Relaxed surfaces of Sc31As10S30 (P1)

Miller indices refer to the conventional cell with roughly a = 8.3 Å, b = 8.3 Å, c = 21.1 Å, alpha = 90.0°, beta = 90.0°, gamma = 90.0°. A slab's termination, or an adsorbate's site, needn't be the most stable one. Unless it was free, the lattice is the bulk crystal's, which may come from another functional.

A (001) slab (10 As, 30 S and 31 Sc atoms), relaxed in r2SCAN+rVV10 with the first 37 atoms held:
71
Lattice="8.3223 0 0 -0.0193 8.4115 0 0 0 33.3687" pbc="T T F"
Sc 8.289 0.167 12.711
As 5.791 1.006 12.694
Sc 3.318 1.805 12.66
As 0.807 2.696 12.738
Sc 6.615 3.507 12.683
As 4.118 4.374 12.741
Sc 1.63 5.251 12.702
As 7.441 6.061 12.75
Sc 4.925 6.94 12.662
As 2.446 7.736 12.681
Sc 5.824 1.003 15.425
Sc 2.421 7.752 15.427
As 8.296 0.18 15.499
As 3.298 1.856 15.455
Sc 0.789 2.664 15.471
As 6.625 3.539 15.462
Sc 4.124 4.38 15.479
As 1.621 5.214 15.47
Sc 7.455 6.094 15.51
As 4.946 6.903 15.474
S 5.736 1.039 18.132
Sc 3.271 1.861 18.121
S 0.821 2.789 18.145
Sc 6.615 3.561 18.138
S 4.122 4.384 18.122
S 7.424 5.974 18.128
S 2.531 7.717 18.123
Sc 1.584 5.285 18.158
Sc 5.035 6.872 18.162
Sc 5.787 1.038 20.687
S 3.264 1.784 20.668
Sc 0.856 2.749 20.708
S 6.672 3.439 20.697
S 1.641 5.236 20.71
S 4.893 7.049 20.728
Sc 2.398 7.753 20.698
S -0.001 0.317 20.781
S 5.699 0.752 7.103
S 2.411 7.687 7.238
S 0.947 2.609 7.415
S 3.98 4.376 7.417
S 7.48 6.171 7.44
Sc 8.188 0.219 7.649
Sc 1.575 5.213 7.632
Sc 4.901 6.851 7.618
Sc 3.393 1.745 7.662
S 8.25 0.182 10.042
S 4.963 6.775 10.033
S 3.257 1.928 10.051
Sc 0.72 2.63 10.062
S 6.663 3.628 10.057
Sc 4.206 4.319 10.064
S 1.594 5.133 10.057
Sc 7.435 6.073 10.083
S 2.403 7.706 23.238
S 5.829 1.058 23.256
S 0.744 2.774 23.27
Sc 6.583 3.723 23.26
S 4.157 4.527 23.289
Sc 1.599 5.301 23.311
S 7.444 6.115 23.257
Sc 4.949 6.954 23.329
Sc 0.008 0.115 23.389
Sc 5.664 1.063 25.747
Sc 0.971 2.718 25.761
S 6.58 3.497 25.797
Sc 4.143 4.543 25.774
S 1.689 5.105 25.802
S 4.894 7.043 25.803
S 8.153 0.477 25.871
S 3.392 2.174 26.276

A (001) slab (10 As, 30 S and 31 Sc atoms), relaxed in r2SCAN+rVV10 with the first 34 atoms held:
71
Lattice="8.3223 0 0 -0.0193 8.4115 0 0 0 33.2606" pbc="T T F"
S 5.765 0.88 12.923
Sc 3.3 1.703 12.911
S 0.849 2.63 12.935
Sc 6.644 3.402 12.929
S 4.151 4.225 12.912
Sc 1.613 5.126 12.948
S 7.453 5.815 12.918
S 2.56 7.558 12.914
Sc 5.063 6.713 12.952
Sc 5.816 0.879 15.478
S 3.293 1.625 15.458
Sc 0.884 2.59 15.498
S 6.701 3.281 15.488
S 1.67 5.078 15.501
S 4.922 6.89 15.518
Sc 2.426 7.594 15.489
S 0.028 0.158 15.571
Sc 6.592 3.544 18.023
Sc 1.629 5.138 18.046
S 2.442 7.545 18.041
S 5.877 0.88 18.058
S 0.754 2.627 18.076
S 4.167 4.379 18.092
S 7.468 5.961 18.065
Sc 4.983 6.79 18.085
Sc 0.019 8.374 18.118
Sc 5.736 0.923 20.649
Sc 0.806 2.626 20.644
S 6.598 3.358 20.564
Sc 4.187 4.328 20.632
S 1.686 5.026 20.621
S 4.957 6.831 20.637
S 8.238 0.241 20.663
S 3.327 1.899 20.709
As 5.825 0.847 7.4
As 0.83 2.532 7.4
As 4.154 4.213 7.406
As 7.478 5.891 7.41
As 2.485 7.574 7.401
Sc 0.002 0.004 7.645
Sc 3.329 1.687 7.596
Sc 6.654 3.372 7.604
Sc 1.653 5.053 7.611
Sc 4.982 6.735 7.613
Sc 5.856 0.84 10.236
Sc 0.821 2.504 10.236
Sc 4.155 4.214 10.246
Sc 2.451 7.586 10.238
As 0.004 0.014 10.332
As 3.333 1.687 10.258
As 6.656 3.372 10.265
As 1.653 5.051 10.278
Sc 7.486 5.924 10.28
As 4.974 6.742 10.282
S 5.752 0.883 23.176
S 0.833 2.647 23.196
S 4.075 4.36 23.205
Sc 1.593 5.314 23.19
S 7.486 6.113 23.221
Sc 4.926 6.886 23.245
S 2.45 7.704 23.191
Sc 8.299 0.127 23.27
Sc 3.335 1.704 23.326
S 8.241 0.218 25.742
Sc 0.67 2.652 25.686
Sc 4.298 4.304 25.694
S 1.587 5.084 25.728
Sc 7.472 6.129 25.707
S 5.019 6.692 25.733
S 3.159 2.063 25.806
S 6.722 3.761 26.216
